Relaxed structures: Pm-3m NiAl(110) on R-3m Sb(0001)

14 cells of NiAl(110) on 10 of Sb(0001), with [2-2-1] along [1-210]; the film is strained by +1.2% and −0.8% in the plane and +0.4% along its normal. The learned potential PET-MAD placed the film on the substrate, for up to three pairs of terminations. DFT then relaxed up to 6 Å on each side of the interface, with the rest of the substrate held and the rest of the film rigid, and the same atoms of each slab alone.

The interface (84 Al, 84 Ni and 80 Sb atoms), relaxed in r2SCAN+rVV10:
248
Lattice="-8.6593 0 0 -2.1648 -18.7479 0 0 0 38.4" pbc="T T F"
Sb -6.494 -18.743 6.528
Sb -2.164 -18.743 6.528
Sb -8.658 -14.993 6.528
Sb -4.329 -14.993 6.528
Sb -6.494 -11.244 6.528
Sb -2.164 -11.244 6.528
Sb -8.659 -7.494 6.528
Sb -4.329 -7.494 6.528
Sb -6.494 -3.744 6.528
Sb -2.164 -3.744 6.528
Sb -8.656 -17.493 8.03
Sb -4.327 -17.493 8.03
Sb -6.492 -13.744 8.03
Sb -2.162 -13.744 8.03
Sb -8.656 -9.994 8.03
Sb -4.327 -9.994 8.03
Sb -6.492 -6.245 8.03
Sb -2.162 -6.245 8.03
Sb -8.656 -2.495 8.03
Sb -4.327 -2.495 8.03
Sb -6.49 -16.245 10.349
Sb -2.16 -16.245 10.349
Sb -8.654 -12.495 10.349
Sb -4.325 -12.495 10.349
Sb -6.49 -8.745 10.349
Sb -2.16 -8.745 10.349
Sb -8.654 -4.996 10.349
Sb -4.325 -4.996 10.349
Sb -6.49 -1.246 10.349
Sb -2.16 -1.246 10.349
Sb -8.659 -14.998 11.839
Sb -4.33 -14.998 11.839
Sb -6.494 -11.249 11.839
Sb -2.165 -11.249 11.839
Sb -8.659 -7.499 11.839
Sb -4.33 -7.499 11.839
Sb -6.494 -3.75 11.839
Sb -2.165 -3.75 11.839
Sb -4.33 0 11.839
Sb 0 0 11.839
Sb -8.659 -17.498 14.101
Sb -4.33 -17.498 14.101
Sb -6.494 -13.748 14.101
Sb -2.165 -13.748 14.101
Sb -8.659 -9.999 14.101
Sb -4.33 -9.999 14.101
Sb -6.494 -6.249 14.101
Sb -2.165 -6.249 14.101
Sb -8.659 -2.5 14.101
Sb -4.33 -2.5 14.101
Sb -6.478 -16.247 15.632
Sb -4.303 -12.483 15.625
Sb -6.512 -8.774 15.625
Sb -2.173 -8.715 15.646
Sb -8.684 -4.98 15.616
Sb -6.494 -1.252 15.628
Sb -2.146 -16.227 15.711
Sb -8.613 -12.493 15.696
Sb -4.402 -4.991 15.674
Sb -2.188 -1.201 15.661
Sb -8.599 -7.492 17.699
Sb -4.322 -7.5 17.68
Sb -2.394 -3.718 17.715
Sb -4.253 -14.981 17.8
Sb -1.885 -11.185 17.821
Sb -6.726 -3.741 17.77
Sb -4.461 -0.03 17.803
Sb -8.543 -15.006 17.855
Sb -6.141 -11.158 17.855
Sb -0.117 -0.073 17.855
Sb -2.181 -6.216 19.076
Sb -4.435 -17.492 19.281
Sb -2.025 -13.693 19.284
Sb -8.301 -9.901 19.341
Sb -6.502 -6.221 19.362
Sb -4.614 -2.545 19.351
Sb -6.322 -13.653 19.546
Sb -0.47 -2.559 19.545
Sb -8.846 -17.528 19.558
Sb -3.81 -9.783 19.552
Ni -4.625 -17.6 21.734
Ni -1.823 -13.598 21.732
Ni -7.578 -9.606 21.745
Al -2.27 -18.309 21.783
Al -7.004 -16.896 21.764
Ni -9.484 -16.318 21.796
Al -3.22 -15.605 21.758
Ni -5.642 -14.878 21.788
Al -8.11 -14.295 21.781
Al -4.182 -12.885 21.77
Ni -6.632 -12.32 21.797
Al -9.026 -11.617 21.764
Ni -2.768 -10.881 21.818
Al -5.234 -10.299 21.813
Al -1.249 -8.876 21.761
Ni -3.624 -8.303 21.777
Al -6.004 -7.627 21.779
Ni -8.369 -6.855 21.818
Al -2.123 -6.222 21.756
Ni -4.535 -5.57 21.811
Al -6.898 -4.829 21.789
Ni -0.609 -4.154 21.79
Al -3.009 -3.578 21.769
Ni -5.339 -2.84 21.764
Al -7.684 -2.16 21.811
Ni -1.517 -1.581 21.788
Al -3.899 -0.842 21.763
Ni -6.311 -0.14 21.797
Ni -3.696 -14.243 23.747
Ni -6.604 -18.253 23.758
Al -9.005 -17.609 23.801
Ni -2.756 -16.955 23.764
Al -5.137 -16.26 23.773
Ni -7.557 -15.601 23.774
Al -9.972 -14.937 23.779
Al -6.099 -13.591 23.8
Ni -8.498 -12.944 23.785
Al -2.231 -12.251 23.777
Ni -4.636 -11.574 23.806
Al -7.056 -10.926 23.781
Ni -9.419 -10.232 23.76
Al -3.153 -9.571 23.795
Ni -5.535 -8.935 23.822
Al -7.937 -8.237 23.761
Ni -1.675 -7.543 23.79
Al -4.075 -6.91 23.756
Ni -6.455 -6.229 23.766
Al -8.838 -5.543 23.766
Ni -2.577 -4.912 23.792
Al -4.977 -4.217 23.77
Ni -7.383 -3.517 23.816
Al -1.11 -2.88 23.792
Ni -3.503 -2.219 23.762
Al -5.871 -1.524 23.788
Ni -8.297 -0.882 23.792
Al -2.042 -0.204 23.777
Al -2.295 -18.277 25.805
Ni -4.689 -17.608 25.809
Al -7.077 -16.938 25.804
Ni -9.475 -16.272 25.821
Al -3.214 -15.598 25.794
Ni -5.606 -14.927 25.818
Al -8.008 -14.263 25.808
Ni -1.733 -13.587 25.815
Al -4.133 -12.924 25.807
Ni -6.527 -12.248 25.823
Al -8.936 -11.579 25.802
Ni -2.659 -10.904 25.812
Al -5.068 -10.246 25.827
Ni -7.463 -9.569 25.81
Al -1.198 -8.901 25.804
Ni -3.599 -8.229 25.81
Al -6.002 -7.563 25.808
Ni -8.39 -6.893 25.795
Al -2.133 -6.229 25.819
Ni -4.537 -5.566 25.798
Al -6.923 -4.89 25.807
Ni -0.672 -4.225 25.81
Al -3.068 -3.551 25.803
Ni -5.463 -2.883 25.808
Al -7.857 -2.206 25.824
Ni -1.604 -1.547 25.813
Al -3.988 -0.869 25.798
Ni -6.396 -0.201 25.825
Ni -6.616 -18.279 27.838
Al -9.013 -17.608 27.828
Ni -2.75 -16.939 27.838
Al -5.147 -16.269 27.828
Ni -7.544 -15.6 27.838
Al -9.941 -14.93 27.828
Ni -3.678 -14.261 27.838
Al -6.075 -13.591 27.828
Ni -8.471 -12.922 27.838
Al -2.209 -12.252 27.828
Ni -4.606 -11.583 27.838
Al -7.003 -10.912 27.828
Ni -9.399 -10.244 27.838
Al -3.137 -9.573 27.828
Ni -5.534 -8.905 27.838
Al -7.931 -8.234 27.828
Ni -1.668 -7.565 27.838
Al -4.065 -6.895 27.828
Ni -6.461 -6.226 27.838
Al -8.858 -5.556 27.828
Ni -2.596 -4.887 27.838
Al -4.992 -4.217 27.828
Ni -7.389 -3.548 27.838
Al -1.127 -2.878 27.828
Ni -3.523 -2.209 27.838
Al -5.92 -1.538 27.828
Ni -8.317 -0.87 27.838
Al -2.054 -0.199 27.828
Ni -4.682 -17.608 29.811
Ni -9.476 -16.269 29.811
Ni -5.61 -14.93 29.811
Ni -1.744 -13.591 29.811
Ni -6.538 -12.252 29.811
Ni -2.672 -10.913 29.811
Ni -7.465 -9.573 29.811
Ni -3.6 -8.234 29.811
Ni -8.393 -6.895 29.811
Ni -4.527 -5.556 29.811
Ni -0.662 -4.217 29.811
Ni -5.455 -2.878 29.811
Ni -1.589 -1.539 29.811
Ni -6.383 -0.2 29.811
Al -2.286 -18.277 29.864
Al -7.079 -16.938 29.864
Al -3.214 -15.599 29.864
Al -8.007 -14.26 29.864
Al -4.141 -12.921 29.864
Al -8.935 -11.581 29.864
Al -5.069 -10.242 29.864
Al -1.203 -8.903 29.864
Al -5.997 -7.564 29.864
Al -2.131 -6.225 29.864
Al -6.925 -4.886 29.864
Al -3.059 -3.547 29.864
Al -7.853 -2.207 29.864
Al -3.987 -0.868 29.864
Ni -6.614 -18.276 31.794
Ni -2.748 -16.937 31.794
Ni -7.542 -15.598 31.794
Ni -3.676 -14.259 31.794
Ni -8.469 -12.92 31.794
Ni -4.604 -11.581 31.794
Ni -9.397 -10.242 31.794
Ni -5.532 -8.903 31.794
Ni -1.666 -7.563 31.794
Ni -6.459 -6.224 31.794
Ni -2.593 -4.885 31.794
Ni -7.387 -3.546 31.794
Ni -3.521 -2.207 31.794
Ni -8.315 -0.868 31.794
Al -9.012 -17.607 31.924
Al -5.146 -16.268 31.924
Al -9.94 -14.928 31.924
Al -6.074 -13.589 31.924
Al -2.208 -12.25 31.924
Al -7.002 -10.911 31.924
Al -3.136 -9.572 31.924
Al -7.929 -8.233 31.924
Al -4.064 -6.894 31.924
Al -8.857 -5.554 31.924
Al -4.991 -4.215 31.924
Al -1.126 -2.876 31.924
Al -5.919 -1.537 31.924
Al -2.054 -0.198 31.924

The strained slab of Pm-3m NiAl(110) alone (84 Al and 84 Ni atoms), relaxed in r2SCAN+rVV10:
168
Lattice="-8.6593 0 0 -2.1648 -18.7479 0 0 0 24" pbc="T T F"
Al -2.282 -18.283 6.843
Al -7.076 -16.944 6.843
Al -3.21 -15.605 6.843
Al -8.004 -14.266 6.843
Al -4.138 -12.927 6.843
Al -8.932 -11.587 6.843
Al -5.066 -10.248 6.843
Al -1.2 -8.909 6.843
Al -5.994 -7.57 6.843
Al -2.128 -6.231 6.843
Al -6.921 -4.892 6.843
Al -3.056 -3.553 6.843
Al -7.849 -2.213 6.843
Al -3.983 -0.874 6.843
Ni -4.679 -17.613 7.037
Ni -9.473 -16.274 7.037
Ni -5.607 -14.935 7.037
Ni -1.741 -13.596 7.037
Ni -6.535 -12.257 7.037
Ni -2.669 -10.918 7.037
Ni -7.463 -9.579 7.037
Ni -3.597 -8.239 7.037
Ni -8.39 -6.9 7.037
Ni -4.525 -5.561 7.037
Ni -0.659 -4.222 7.037
Ni -5.452 -2.883 7.037
Ni -1.587 -1.544 7.037
Ni -6.38 -0.205 7.037
Ni -6.612 -18.283 8.959
Al -9.009 -17.613 8.954
Ni -2.746 -16.944 8.959
Al -5.143 -16.274 8.954
Ni -7.54 -15.605 8.959
Al -9.937 -14.935 8.954
Ni -3.674 -14.266 8.959
Al -6.071 -13.596 8.954
Ni -8.468 -12.927 8.959
Al -2.205 -12.257 8.954
Ni -4.602 -11.587 8.959
Al -6.999 -10.918 8.954
Ni -9.395 -10.248 8.959
Al -3.133 -9.579 8.954
Ni -5.53 -8.909 8.959
Al -7.926 -8.239 8.954
Ni -1.664 -7.57 8.959
Al -4.061 -6.9 8.954
Ni -6.457 -6.231 8.959
Al -8.854 -5.561 8.954
Ni -2.592 -4.892 8.959
Al -4.988 -4.222 8.954
Ni -7.385 -3.553 8.959
Al -1.123 -2.883 8.954
Ni -3.519 -2.213 8.959
Al -5.916 -1.544 8.954
Ni -8.313 -0.874 8.959
Al -2.05 -0.205 8.954
Al -2.282 -18.283 10.985
Ni -4.679 -17.613 10.977
Al -7.076 -16.944 10.985
Ni -9.473 -16.274 10.977
Al -3.21 -15.605 10.985
Ni -5.607 -14.935 10.977
Al -8.004 -14.266 10.985
Ni -1.741 -13.596 10.977
Al -4.138 -12.927 10.985
Ni -6.535 -12.257 10.977
Al -8.931 -11.587 10.985
Ni -2.669 -10.918 10.977
Al -5.066 -10.248 10.985
Ni -7.462 -9.579 10.977
Al -1.2 -8.909 10.985
Ni -3.597 -8.239 10.977
Al -5.993 -7.57 10.985
Ni -8.39 -6.9 10.977
Al -2.128 -6.231 10.985
Ni -4.524 -5.561 10.977
Al -6.921 -4.892 10.985
Ni -0.659 -4.222 10.977
Al -3.055 -3.553 10.985
Ni -5.452 -2.883 10.977
Al -7.849 -2.213 10.985
Ni -1.587 -1.544 10.977
Al -3.983 -0.874 10.985
Ni -6.38 -0.205 10.977
Ni -6.612 -18.283 13.015
Al -9.009 -17.613 13.005
Ni -2.746 -16.944 13.015
Al -5.143 -16.274 13.005
Ni -7.54 -15.605 13.015
Al -9.937 -14.935 13.005
Ni -3.674 -14.266 13.015
Al -6.071 -13.596 13.005
Ni -8.467 -12.927 13.015
Al -2.205 -12.257 13.005
Ni -4.602 -11.588 13.015
Al -6.999 -10.917 13.005
Ni -9.395 -10.249 13.015
Al -3.133 -9.578 13.005
Ni -5.529 -8.909 13.015
Al -7.926 -8.239 13.005
Ni -1.664 -7.57 13.015
Al -4.061 -6.9 13.005
Ni -6.457 -6.231 13.015
Al -8.854 -5.561 13.005
Ni -2.591 -4.892 13.015
Al -4.988 -4.222 13.005
Ni -7.385 -3.553 13.015
Al -1.123 -2.883 13.005
Ni -3.519 -2.214 13.015
Al -5.916 -1.543 13.005
Ni -8.313 -0.875 13.015
Al -2.05 -0.204 13.005
Al -2.282 -18.282 15.041
Ni -4.678 -17.613 14.988
Al -7.075 -16.943 15.041
Ni -9.471 -16.274 14.988
Al -3.209 -15.604 15.041
Ni -5.606 -14.935 14.988
Al -8.003 -14.264 15.041
Ni -1.74 -13.596 14.988
Al -4.137 -12.925 15.041
Ni -6.534 -12.257 14.988
Al -8.931 -11.586 15.041
Ni -2.668 -10.918 14.988
Al -5.065 -10.247 15.041
Ni -7.461 -9.578 14.988
Al -1.199 -8.908 15.041
Ni -3.595 -8.239 14.988
Al -5.993 -7.569 15.041
Ni -8.389 -6.9 14.988
Al -2.127 -6.23 15.041
Ni -4.523 -5.561 14.988
Al -6.921 -4.891 15.041
Ni -0.658 -4.222 14.988
Al -3.055 -3.551 15.041
Ni -5.451 -2.883 14.988
Al -7.848 -2.212 15.041
Ni -1.585 -1.544 14.988
Al -3.983 -0.873 15.041
Ni -6.379 -0.204 14.988
Ni -6.61 -18.281 16.971
Ni -2.744 -16.942 16.971
Ni -7.538 -15.603 16.971
Ni -3.672 -14.264 16.971
Ni -8.465 -12.925 16.971
Ni -4.6 -11.586 16.971
Ni -9.393 -10.247 16.971
Ni -5.527 -8.908 16.971
Ni -1.662 -7.568 16.971
Ni -6.455 -6.229 16.971
Ni -2.589 -4.89 16.971
Ni -7.383 -3.551 16.971
Ni -3.517 -2.212 16.971
Ni -8.311 -0.873 16.971
Al -9.008 -17.612 17.101
Al -5.142 -16.273 17.101
Al -9.935 -14.933 17.101
Al -6.07 -13.594 17.101
Al -2.204 -12.255 17.101
Al -6.998 -10.916 17.101
Al -3.132 -9.577 17.101
Al -7.925 -8.238 17.101
Al -4.06 -6.899 17.101
Al -8.853 -5.559 17.101
Al -4.987 -4.22 17.101
Al -1.122 -2.881 17.101
Al -5.915 -1.542 17.101
Al -2.049 -0.203 17.101
